Relaxed structures: F-43m InAs(110) on Fddd SrN6(011)

2 cells of InAs(110) on 1 of SrN6(011), with [001] along [100]; the film is strained by +0.3% and −4.8% in the plane and +1.4% along its normal. The learned potential PET-MAD placed the film on the substrate, for up to three pairs of terminations. DFT then relaxed up to 6 Å on each side of the interface, with the rest of the substrate held and the rest of the film rigid, and the same atoms of each slab alone.

The strained slab of F-43m InAs(110) alone (22 As and 22 In atoms), relaxed in r2SCAN+rVV10:
44
Lattice="6.1049 0 0 0 8.1949 0 0 0 35.84" pbc="T T F"
As 3.515 3.028 6.751
As 3.518 7.125 6.752
In 2.158 0.979 7.514
In 2.156 5.079 7.513
In 4.746 3.03 9.101
In 4.746 7.127 9.102
As 0.239 0.981 9.242
As 0.239 5.079 9.242
In 1.73 0.978 11.412
As 3.334 3.027 11.352
In 1.73 5.078 11.412
As 3.335 7.125 11.352
As 0.249 0.976 13.555
In 4.762 3.024 13.555
As 0.249 5.073 13.555
In 4.762 7.122 13.555
In 1.709 0.976 15.736
As 3.302 3.025 15.736
In 1.709 5.073 15.736
As 3.302 7.122 15.736
As 0.249 0.976 17.918
In 4.762 3.024 17.918
As 0.249 5.073 17.918
In 4.762 7.122 17.918
In 1.709 0.976 20.099
As 3.302 3.025 20.099
In 1.709 5.073 20.099
As 3.302 7.122 20.099
As 0.249 0.976 22.28
In 4.762 3.024 22.281
As 0.249 5.073 22.28
In 4.762 7.122 22.281
In 1.734 0.979 24.421
In 1.734 5.076 24.421
As 3.337 3.028 24.487
As 3.337 7.125 24.487
As 0.243 0.982 26.596
As 0.243 5.079 26.596
In 4.751 3.03 26.734
In 4.751 7.127 26.734
In 2.163 0.98 28.323
In 2.163 5.078 28.323
As 3.521 3.029 29.089
As 3.521 7.126 29.089
